Relaxed structures from a DFT study of interstitial C at the coincidence interface of B20 CoSi(001) with N-terminated TiN(111)

They can include metastable forms and reference structures, such as a clean host or a free molecule. Learned potentials proposed many of the starting structures, and made any amorphous part.

A periodic cell (CCo72N60Si72Ti45), relaxed in r2SCAN with the first 54 atoms held:
250
Lattice="8.7644 0 0 -4.3822 13.1466 0 0.7467 -0.1852 22.2947" pbc="T T T"
Ti 0.09 1.75 17.892
Ti 5.977 6.956 17.897
Ti 0.124 12.297 17.925
Ti 6.015 1.684 18.019
Ti 1.597 4.384 18.033
Ti 4.493 4.379 17.973
Ti 3.064 6.923 18.027
Ti 3.074 1.722 18.06
Ti 7.395 4.309 18.058
Ti 0.034 7.047 18.051
Ti 1.582 9.596 18.06
Ti 4.477 9.56 18.067
Ti -1.312 9.662 18.142
Ti -2.784 12.291 18.069
Ti 3.059 12.15 18.187
N 5.948 5.239 18.941
N 3.077 0.031 19.008
N 5.958 -0.015 18.958
N 1.532 2.603 18.969
N 4.574 2.638 19.04
N 7.462 2.602 19.043
N 3.011 5.203 19.038
N 0.084 5.272 19.012
N 8.906 0.105 19.114
N 4.559 7.703 19.064
N -1.406 7.953 19.092
N 0.186 10.664 19.104
N 1.567 7.877 19.211
N 3.033 10.432 19.178
N -2.846 10.471 19.238
Co 2.188 0.262 20.638
Si 5.327 7.133 20.629
Co -2.133 9.058 20.647
Co 2.132 9.245 20.639
Co 6.234 0.248 20.744
Si 5.294 2.733 20.652
Si 1.304 2.799 20.677
Si 0.887 11.247 20.675
Si -0.209 4.94 20.756
Co 2.172 4.979 20.778
Co 6.237 5.01 20.767
Si 1.281 7.085 20.806
Si -3.098 11.272 20.809
Si 8.546 0.301 20.894
Co 7.627 2.656 21.034
Co 3.392 11.308 21.538
Si 4.17 0.264 21.617
Si -0.113 9.065 21.648
Si 4.188 4.735 21.657
Co -0.956 6.961 21.7
Si 4.215 9.076 21.666
Co 3.294 2.582 21.787
Co 3.347 6.999 21.851
Co -1.056 11.274 21.852
Co 0.279 1.774 0.302
Co 4.83 1.882 0.507
Si 5.765 4.089 0.542
Si 1.235 4.11 0.642
Co 0.419 6.21 0.636
Co 0.459 10.618 0.634
Co 4.816 10.553 0.625
Si 1.325 12.832 0.612
Si -3.136 12.881 0.636
Co 4.828 6.251 0.675
Si 5.698 8.44 0.673
Si 1.289 8.502 0.716
Si 7.024 1.888 1.285
Si 2.686 1.862 1.488
Co 3.592 4.012 1.55
Si -1.685 6.216 1.461
Si 2.67 10.688 1.466
Co 3.544 12.799 1.529
Co -0.839 3.972 1.55
Si 2.696 6.25 1.558
Co -0.817 8.394 1.576
Co 3.572 8.423 1.597
Si -1.68 10.63 1.572
Co -0.82 12.8 1.556
Co 1.342 0.574 2.792
Co 5.747 0.58 2.768
Si 0.474 2.681 2.821
Si 4.901 2.69 2.815
Co 1.358 4.919 2.81
Co 5.76 4.916 2.792
Co -3.022 9.326 2.84
Co 1.367 9.35 2.838
Si 0.503 7.076 2.873
Si 4.9 7.072 2.874
Si 0.503 11.491 2.868
Si 4.87 11.48 2.857
Si 7.869 0.531 3.647
Si 3.508 0.518 3.679
Co 2.628 2.736 3.701
Co 7.011 2.737 3.707
Si -0.872 4.885 3.668
Si 3.523 4.88 3.676
Co -1.734 7.13 3.728
Co 2.643 7.134 3.734
Si -0.866 9.283 3.705
Si 3.503 9.301 3.7
Co -1.746 11.531 3.744
Co 2.639 11.537 3.723
Co 0.445 1.836 4.983
Co 4.84 1.831 4.984
Si 1.323 4.074 5.022
Si 5.712 4.063 5.038
Co 0.465 6.225 4.997
Co 4.853 6.212 4.999
Si 5.722 8.471 5.05
Co 0.453 10.632 5.007
Co 4.824 10.624 5.012
Si -3.071 12.847 5.046
Si 1.339 8.483 5.054
Si 1.314 12.844 5.065
Si 2.703 1.875 5.853
Si 7.07 1.886 5.866
Co -0.823 4.035 5.9
Co 3.577 4.006 5.895
Si -1.661 6.289 5.865
Si 2.723 6.279 5.855
Co 3.578 8.43 5.912
Co -0.788 8.453 5.925
Si -1.663 10.683 5.892
Si 2.687 10.687 5.89
Co -0.809 12.793 5.944
Co 3.541 12.796 5.922
Co 1.423 4.953 7.143
Co 1.382 0.566 7.165
Co 5.753 0.565 7.192
Si 0.528 2.732 7.164
Co 5.793 4.925 7.178
Si 4.936 7.099 7.205
Si 0.57 7.155 7.225
Co 1.404 9.393 7.158
Co 5.806 9.356 7.155
Si 4.881 11.498 7.225
Si 4.884 2.66 7.263
Si 0.49 11.484 7.422
Si -0.846 4.937 8.05
Si 3.533 4.855 8.04
Co -1.672 7.155 8.03
Si 3.539 0.522 8.118
Si 7.838 0.475 8.087
Co 2.681 2.73 8.087
Co 7.026 2.792 8.123
Co 2.695 7.141 8.08
Si 3.482 9.248 8.075
Si -0.762 9.345 8.118
Co -1.73 11.503 8.151
Co 2.524 11.562 8.384
Co 0.406 1.892 9.185
Co 4.864 6.147 9.247
Co 0.612 6.209 9.248
Co 4.795 10.589 9.228
Si 5.658 4.042 9.4
Si 1.377 4.078 9.37
Si 5.751 8.458 9.356
Si -3.12 12.891 9.39
Co 4.848 1.838 9.53
Co 0.461 10.588 9.994
Si 7.125 1.85 10.23
Si 2.789 6.073 10.235
Co 3.714 8.176 10.24
Co -0.882 8.471 10.164
Si 1.266 12.849 10.175
Co -0.688 4.056 10.297
Si 1.393 8.238 10.268
Co -1.069 12.859 10.278
Si 2.346 1.868 10.36
Co 3.525 3.861 10.398
Si 2.827 10.378 10.354
Si -1.972 10.53 10.37
Co 3.671 12.872 10.369
C 6.227 5.317 10.679
Si -1.024 6.366 10.705
N 7.369 2.648 11.807
N 2.991 5.245 11.827
N 1.611 2.466 11.921
N 4.471 2.673 11.865
N -0.067 5.26 11.91
N 8.913 -0.06 12.02
N 5.891 5.226 12.034
N -1.353 7.722 11.951
N 1.523 7.841 12.024
N 4.47 7.886 11.986
N -2.732 10.478 11.986
N 0.163 10.524 11.977
N 1.59 13.024 11.955
N 3.026 -0.004 12.07
N 3.005 10.515 12.074
Ti 4.505 0.947 12.878
Ti 0.115 3.48 12.866
Ti 0.064 8.796 12.926
Ti 7.445 0.819 12.96
Ti 3.014 3.495 12.982
Ti 4.466 6.163 13.021
Ti 3.043 8.731 12.995
Ti 5.927 8.71 13.03
Ti -1.292 11.432 12.993
Ti 4.543 11.394 12.983
Ti 1.571 0.823 13.105
Ti 5.9 3.48 13.062
Ti 1.508 6.11 13.052
Ti 1.558 11.358 13.139
Ti -1.383 6.103 13.251
N 5.949 1.715 14.242
N 1.538 4.34 14.237
N 0.093 1.731 14.268
N 3.054 1.74 14.281
N 7.415 4.328 14.287
N 4.462 4.374 14.272
N 0.113 6.997 14.339
N 2.995 6.997 14.296
N 5.919 7.016 14.324
N -1.338 9.611 14.313
N 1.558 9.6 14.34
N 4.497 9.617 14.312
N -2.807 12.219 14.328
N 0.118 12.243 14.336
N 3.055 12.244 14.308
Ti 7.413 2.636 15.445
Ti 3.045 -0.017 15.509
Ti 5.974 0.021 15.484
Ti 1.567 2.617 15.475
Ti 4.493 2.602 15.487
Ti 3.021 5.236 15.477
Ti 5.925 5.249 15.514
Ti -1.342 7.897 15.53
Ti 1.549 7.876 15.527
Ti 4.47 7.856 15.527
Ti 8.863 -0.071 15.563
Ti 0.101 5.198 15.55
Ti -2.795 10.487 15.555
Ti 0.101 10.478 15.555
Ti 3.06 10.489 15.571
N 1.589 0.855 16.728
N 4.501 0.894 16.713
N 7.423 0.854 16.696
N 0.104 3.491 16.695
N 3.023 3.484 16.707
N 5.961 3.479 16.687
N -1.332 6.12 16.716
N 1.552 6.12 16.739
N 4.463 6.099 16.721
N 1.61 11.371 16.744
N 3.022 8.722 16.793
N 0.103 8.776 16.794
N 5.958 8.769 16.758
N -1.359 11.382 16.763
N 4.498 11.358 16.814

A periodic cell (CCo72N60Si72Ti45), relaxed in r2SCAN with the first 54 atoms held:
250
Lattice="8.7644 0 0 -4.3822 13.1466 0 0.7467 -0.1852 22.2947" pbc="T T T"
Ti 0.09 1.75 17.892
Ti 5.977 6.956 17.897
Ti 0.124 12.297 17.925
Ti 6.015 1.684 18.019
Ti 1.597 4.384 18.033
Ti 4.493 4.379 17.973
Ti 3.064 6.923 18.027
Ti 3.074 1.722 18.06
Ti 7.395 4.309 18.058
Ti 0.034 7.047 18.051
Ti 1.582 9.596 18.06
Ti 4.477 9.56 18.067
Ti -1.312 9.662 18.142
Ti -2.784 12.291 18.069
Ti 3.059 12.15 18.187
N 5.948 5.239 18.941
N 3.077 0.031 19.008
N 5.958 -0.015 18.958
N 1.532 2.603 18.969
N 4.574 2.638 19.04
N 7.462 2.602 19.043
N 3.011 5.203 19.038
N 0.084 5.272 19.012
N 8.906 0.105 19.114
N 4.559 7.703 19.064
N -1.406 7.953 19.092
N 0.186 10.664 19.104
N 1.567 7.877 19.211
N 3.033 10.432 19.178
N -2.846 10.471 19.238
Co 2.188 0.262 20.638
Si 5.327 7.133 20.629
Co -2.133 9.058 20.647
Co 2.132 9.245 20.639
Co 6.234 0.248 20.744
Si 5.294 2.733 20.652
Si 1.304 2.799 20.677
Si 0.887 11.247 20.675
Si -0.209 4.94 20.756
Co 2.172 4.979 20.778
Co 6.237 5.01 20.767
Si 1.281 7.085 20.806
Si -3.098 11.272 20.809
Si 8.546 0.301 20.894
Co 7.627 2.656 21.034
Co 3.392 11.308 21.538
Si 4.17 0.264 21.617
Si -0.113 9.065 21.648
Si 4.188 4.735 21.657
Co -0.956 6.961 21.7
Si 4.215 9.076 21.666
Co 3.294 2.582 21.787
Co 3.347 6.999 21.851
Co -1.056 11.274 21.852
Co 0.273 1.762 0.296
Co 4.819 1.869 0.502
Si 5.749 4.072 0.529
Si 1.224 4.098 0.63
Co 0.406 6.198 0.624
Co 4.811 10.541 0.622
Co 0.45 10.605 0.632
Si 1.309 12.812 0.604
Si -3.148 12.864 0.628
Co 4.816 6.244 0.667
Si 5.687 8.427 0.668
Si 1.278 8.488 0.714
Si 7.01 1.856 1.274
Si -1.7 6.194 1.447
Si 2.666 1.832 1.475
Co -0.856 3.945 1.521
Co 3.576 3.989 1.534
Si 2.677 6.231 1.548
Si 2.655 10.661 1.464
Co -0.834 12.769 1.549
Co 3.531 12.767 1.513
Co -0.831 8.374 1.568
Co 3.556 8.406 1.591
Si -1.696 10.602 1.567
Co 1.323 0.528 2.783
Co 5.725 0.535 2.757
Si 0.449 2.637 2.79
Si 4.873 2.648 2.789
Co 1.33 4.889 2.79
Co 5.734 4.885 2.765
Co 1.34 9.315 2.839
Co 5.72 9.294 2.838
Si 0.477 7.045 2.862
Si 4.873 7.045 2.859
Si 0.477 11.449 2.87
Si 4.846 11.44 2.857
Si 7.845 0.473 3.629
Si -0.899 4.842 3.632
Si 3.488 4.841 3.647
Si 3.476 0.459 3.665
Co 2.598 2.685 3.674
Co 6.988 2.682 3.671
Co -1.761 7.092 3.708
Co 2.61 7.099 3.724
Si -0.895 9.236 3.705
Si 3.472 9.258 3.7
Co -1.769 11.471 3.749
Co 2.616 11.483 3.721
Co 0.422 1.77 4.946
Co 4.804 1.767 4.945
Si 1.289 4.02 4.984
Si 5.668 4.004 4.973
Co 0.425 6.176 4.979
Co 4.803 6.172 4.963
Si 5.685 8.423 5.044
Co 0.416 10.569 5.015
Co 4.792 10.567 5.018
Si -3.104 12.78 5.036
Si 1.278 12.775 5.047
Si 1.29 8.425 5.059
Si 2.663 1.796 5.814
Si 7.035 1.8 5.809
Co 3.529 3.943 5.833
Co -0.854 3.963 5.829
Si -1.708 6.226 5.818
Si 2.67 6.223 5.835
Co -0.841 8.374 5.93
Co 3.524 8.383 5.906
Si -1.695 10.603 5.913
Si 2.64 10.62 5.896
Co -0.846 12.712 5.929
Co 3.511 12.716 5.908
Si 0.479 2.645 7.117
Co 1.353 4.891 7.113
Co 5.726 4.865 7.07
Si 4.872 7.045 7.148
Co 1.35 0.48 7.154
Co 5.719 0.473 7.16
Si 4.841 2.587 7.186
Si 0.494 7.074 7.245
Co 1.337 9.315 7.178
Co 5.772 9.271 7.176
Si 4.852 11.422 7.237
Si 0.44 11.399 7.43
Si -0.901 4.851 7.923
Co 2.657 2.644 8.025
Co 6.97 2.662 7.995
Si 3.461 4.774 7.958
Co -1.746 7.014 8.04
Si 3.492 0.429 8.086
Si 7.79 0.391 8.077
Co 2.602 7.068 8.076
Si 3.415 9.17 8.081
Si -0.814 9.179 8.194
Co -1.753 11.387 8.211
Co 2.463 11.494 8.436
Co 0.38 1.813 9.141
Co 4.765 6.07 9.128
Co 4.75 10.494 9.235
Si 1.381 3.953 9.31
Si 5.639 3.974 9.283
Co 4.839 1.752 9.378
Co 0.566 6.057 9.36
Si 5.651 8.34 9.36
Si -3.153 12.823 9.395
Co -0.828 3.961 9.992
Co 0.308 10.417 10.002
Si 1.227 12.804 10.129
Si 7.089 1.83 10.202
Si 2.786 5.994 10.242
Co 3.637 8.118 10.235
Co -1.08 8.031 10.275
Si 1.282 8.14 10.293
Co -1.088 12.849 10.267
Si 2.321 1.839 10.354
Co 3.591 3.783 10.377
Si 6.601 5.927 10.402
Si 2.761 10.288 10.352
Si -2.019 10.369 10.371
Co 3.634 12.848 10.388
C -0.119 5.368 10.881
N 7.391 2.663 11.783
N 1.616 2.493 11.916
N 4.483 2.719 11.889
N 3.017 5.266 11.859
N 1.586 13.027 11.912
N 8.917 -0.044 12.009
N 6.031 5.407 12.01
N 4.469 7.926 11.999
N -2.737 10.491 11.98
N 0.164 10.528 11.987
N 3.037 0.017 12.053
N 0.136 5.326 12.134
N 1.535 7.843 12.051
N -1.351 7.892 12.116
N 2.988 10.53 12.053
Ti 7.436 0.841 12.93
Ti 4.512 0.992 12.877
Ti 0.139 3.393 12.929
Ti 3.039 3.54 12.993
Ti 5.944 3.571 12.984
Ti 4.515 6.221 12.998
Ti 0.097 8.841 12.976
Ti 3.06 8.763 12.999
Ti 4.529 11.418 12.983
Ti -1.289 11.456 12.984
Ti 1.581 0.832 13.099
Ti 5.953 8.775 13.065
Ti 1.557 11.396 13.137
Ti -1.364 6.239 13.203
Ti 1.609 6.18 13.19
N 5.961 1.763 14.214
N 0.099 1.746 14.263
N 3.068 1.759 14.274
N 1.566 4.351 14.278
N 4.495 4.411 14.251
N 7.433 4.365 14.278
N 3.048 7.037 14.328
N 5.944 7.048 14.343
N -1.333 9.659 14.349
N 4.496 9.656 14.329
N -2.802 12.238 14.319
N 0.119 12.27 14.329
N 3.056 12.266 14.297
N 0.137 7.032 14.388
N 1.572 9.634 14.362
Ti 7.412 2.654 15.439
Ti 3.054 0.005 15.504
Ti 5.979 0.038 15.478
Ti 8.867 -0.024 15.539
Ti 1.587 2.639 15.48
Ti 4.51 2.62 15.473
Ti 3.048 5.245 15.498
Ti 5.953 5.264 15.5
Ti 4.472 7.882 15.54
Ti 0.113 5.218 15.561
Ti -1.323 7.932 15.564
Ti 1.577 7.913 15.569
Ti -2.801 10.526 15.566
Ti 0.109 10.51 15.564
Ti 3.059 10.517 15.581
N 1.594 0.866 16.729
N 4.508 0.908 16.709
N 7.423 0.874 16.691
N 0.108 3.5 16.692
N 3.036 3.491 16.71
N 5.971 3.496 16.68
N -1.324 6.132 16.721
N 4.483 6.11 16.722
N 1.613 11.398 16.746
N 1.565 6.131 16.751
N 3.037 8.746 16.809
N 0.11 8.796 16.806
N 5.967 8.793 16.771
N -1.358 11.399 16.764
N 4.499 11.382 16.813

A periodic cell (CCo72N60Si72Ti45), relaxed in r2SCAN with the first 54 atoms held:
250
Lattice="8.7644 0 0 -4.3822 13.1466 0 0.7467 -0.1852 22.2947" pbc="T T T"
Ti 0.09 1.75 17.892
Ti 5.977 6.956 17.897
Ti 0.124 12.297 17.925
Ti 6.015 1.684 18.019
Ti 1.597 4.384 18.033
Ti 4.493 4.379 17.973
Ti 3.064 6.923 18.027
Ti 3.074 1.722 18.06
Ti 7.395 4.309 18.058
Ti 0.034 7.047 18.051
Ti 1.582 9.596 18.06
Ti 4.477 9.56 18.067
Ti -1.312 9.662 18.142
Ti -2.784 12.291 18.069
Ti 3.059 12.15 18.187
N 5.948 5.239 18.941
N 3.077 0.031 19.008
N 5.958 -0.015 18.958
N 1.532 2.603 18.969
N 4.574 2.638 19.04
N 7.462 2.602 19.043
N 3.011 5.203 19.038
N 0.084 5.272 19.012
N 8.906 0.105 19.114
N 4.559 7.703 19.064
N -1.406 7.953 19.092
N 0.186 10.664 19.104
N 1.567 7.877 19.211
N 3.033 10.432 19.178
N -2.846 10.471 19.238
Co 2.188 0.262 20.638
Si 5.327 7.133 20.629
Co -2.133 9.058 20.647
Co 2.132 9.245 20.639
Co 6.234 0.248 20.744
Si 5.294 2.733 20.652
Si 1.304 2.799 20.677
Si 0.887 11.247 20.675
Si -0.209 4.94 20.756
Co 2.172 4.979 20.778
Co 6.237 5.01 20.767
Si 1.281 7.085 20.806
Si -3.098 11.272 20.809
Si 8.546 0.301 20.894
Co 7.627 2.656 21.034
Co 3.392 11.308 21.538
Si 4.17 0.264 21.617
Si -0.113 9.065 21.648
Si 4.188 4.735 21.657
Co -0.956 6.961 21.7
Si 4.215 9.076 21.666
Co 3.294 2.582 21.787
Co 3.347 6.999 21.851
Co -1.056 11.274 21.852
Co 0.283 1.778 0.3
Co 4.835 1.887 0.502
Si 5.77 4.095 0.54
Si 1.24 4.114 0.642
Co 0.422 6.212 0.635
Co 0.464 10.62 0.627
Co 4.82 10.553 0.62
Si 1.33 12.836 0.607
Si -3.13 12.886 0.63
Co 4.831 6.253 0.672
Si 5.7 8.44 0.668
Si 1.291 8.503 0.712
Si 7.031 1.898 1.276
Si 2.696 1.871 1.486
Co -0.833 3.982 1.549
Co 3.598 4.02 1.548
Si -1.68 6.22 1.459
Si 2.676 10.691 1.46
Co -0.813 12.807 1.55
Co 3.55 12.806 1.519
Si 2.699 6.253 1.557
Co -0.813 8.393 1.571
Co 3.574 8.423 1.592
Si -1.672 10.631 1.565
Co 1.351 0.586 2.78
Co 5.759 0.593 2.755
Si 0.485 2.692 2.818
Si 4.912 2.703 2.809
Co 1.364 4.926 2.813
Co 5.768 4.924 2.792
Co -3.014 9.325 2.828
Co 1.372 9.35 2.831
Si 4.88 11.487 2.837
Si 0.507 7.078 2.874
Si 4.904 7.075 2.87
Si 0.514 11.498 2.851
Si 7.885 0.548 3.633
Si 3.523 0.536 3.664
Co 2.64 2.751 3.696
Co 7.025 2.752 3.698
Si -0.862 4.894 3.669
Si 3.531 4.889 3.678
Co -1.726 7.13 3.725
Co 2.648 7.134 3.733
Si -0.859 9.283 3.696
Si 3.509 9.302 3.689
Co -1.734 11.538 3.721
Co 2.65 11.546 3.702
Co 0.465 1.855 4.98
Co 4.857 1.856 4.977
Si 1.338 4.088 5.032
Si 5.723 4.075 5.037
Co 0.47 6.229 5.008
Co 4.857 6.221 4.999
Si 1.337 8.475 5.042
Si 5.721 8.472 5.032
Co 0.468 10.641 4.983
Co 4.844 10.631 4.978
Si -3.049 12.866 5.019
Si 1.338 12.87 5.031
Si 2.734 1.902 5.848
Si 7.091 1.919 5.854
Co 3.588 4.024 5.904
Co -0.808 4.052 5.911
Si -1.653 6.294 5.869
Si 2.72 6.284 5.865
Co -0.792 8.428 5.911
Co 3.578 8.426 5.9
Si -1.649 10.685 5.852
Si 2.716 10.696 5.854
Co -0.789 12.819 5.904
Co 3.567 12.829 5.887
Co 1.437 0.586 7.135
Co 1.431 9.387 7.12
Co 5.807 9.361 7.129
Co 5.788 0.603 7.153
Si 0.555 2.749 7.169
Co 5.81 4.95 7.168
Co 1.419 4.969 7.169
Si 4.937 7.118 7.195
Si 4.912 11.517 7.166
Si 4.906 2.692 7.296
Si 0.554 7.155 7.284
Si 0.548 11.521 7.286
Si 7.891 0.52 8.038
Si -0.783 9.338 8.042
Si 3.592 0.515 8.107
Co 2.703 2.748 8.112
Si -0.831 4.949 8.087
Si 3.549 4.876 8.05
Co 2.675 7.137 8.106
Co -1.675 7.151 8.117
Si 3.465 9.245 8.067
Co -1.697 11.52 8.062
Co 7.054 2.822 8.152
Co 2.646 11.585 8.164
Co 0.473 1.88 9.176
Co 4.917 6.212 9.232
Co 4.807 10.602 9.169
Si 5.765 8.527 9.329
Si -3.044 12.892 9.346
Si 1.372 4.111 9.396
Si 5.745 4.13 9.422
Co 0.54 6.232 9.353
Co 0.71 10.521 9.412
Co 4.848 1.811 9.55
Si 7.19 1.846 10.213
Si 2.807 6.085 10.233
Si 1.449 8.225 10.213
Co 3.748 8.195 10.244
Co -0.821 8.625 10.226
Si 1.366 12.856 10.193
Si 2.419 1.878 10.346
Si 2.874 10.482 10.321
Co -1.005 12.719 10.276
Co 3.717 12.84 10.274
Co 3.622 3.916 10.39
Co -0.673 4.181 10.417
Si -2.19 10.639 10.465
Si 6.865 6.289 10.586
C -0.284 10.391 10.904
N 7.378 2.629 11.793
N 4.481 2.652 11.831
N 3.036 5.251 11.819
N 1.646 2.43 11.901
N 0.065 5.153 11.942
N -1.411 7.684 11.857
N 8.869 -0.089 12.008
N 5.993 5.365 11.978
N 1.506 7.863 11.999
N 4.454 7.909 11.994
N 1.522 12.971 11.995
N 3.021 -0.082 12.084
N -2.796 10.481 12.095
N 2.93 10.514 12.069
N 0.087 10.49 12.171
Ti 7.42 0.814 12.949
Ti 4.479 0.938 12.861
Ti 0.151 3.435 12.886
Ti 5.917 3.55 12.943
Ti 3.033 3.499 12.974
Ti 1.494 6.064 12.98
Ti 4.494 6.171 13.021
Ti -0.005 8.637 12.974
Ti 3.008 8.732 12.99
Ti 4.465 11.401 13.016
Ti 1.557 0.808 13.078
Ti 5.878 8.718 13.075
Ti -1.346 6.074 13.17
Ti -1.391 11.431 13.197
Ti 1.551 11.371 13.224
N 5.943 1.732 14.22
N 1.56 4.327 14.236
N 4.48 4.376 14.232
N 0.091 1.713 14.265
N 3.05 1.729 14.27
N 7.419 4.32 14.258
N 0.115 6.98 14.311
N 2.995 6.985 14.286
N 5.932 7.004 14.315
N 4.468 9.612 14.335
N 3.036 12.245 14.331
N -1.361 9.592 14.357
N 1.54 9.586 14.375
N -2.846 12.227 14.367
N 0.098 12.245 14.387
Ti 7.41 2.632 15.428
Ti 3.041 0 15.53
Ti 5.958 0.01 15.503
Ti 1.568 2.607 15.476
Ti 4.498 2.609 15.465
Ti 0.112 5.205 15.529
Ti 3.028 5.231 15.463
Ti 5.932 5.244 15.485
Ti -1.355 7.887 15.53
Ti 1.563 7.864 15.531
Ti 4.466 7.851 15.533
Ti 8.854 -0.071 15.56
Ti -2.814 10.471 15.591
Ti 0.088 10.455 15.593
Ti 3.05 10.47 15.593
N 1.581 0.86 16.736
N 4.499 0.907 16.717
N 7.415 0.866 16.697
N 0.101 3.488 16.683
N 3.025 3.485 16.697
N 5.963 3.482 16.674
N -1.33 6.11 16.71
N 1.555 6.113 16.736
N 4.469 6.091 16.711
N 3.023 8.712 16.799
N 0.101 8.76 16.8
N 5.953 8.757 16.771
N -1.368 11.377 16.78
N 1.606 11.371 16.756
N 4.486 11.355 16.83
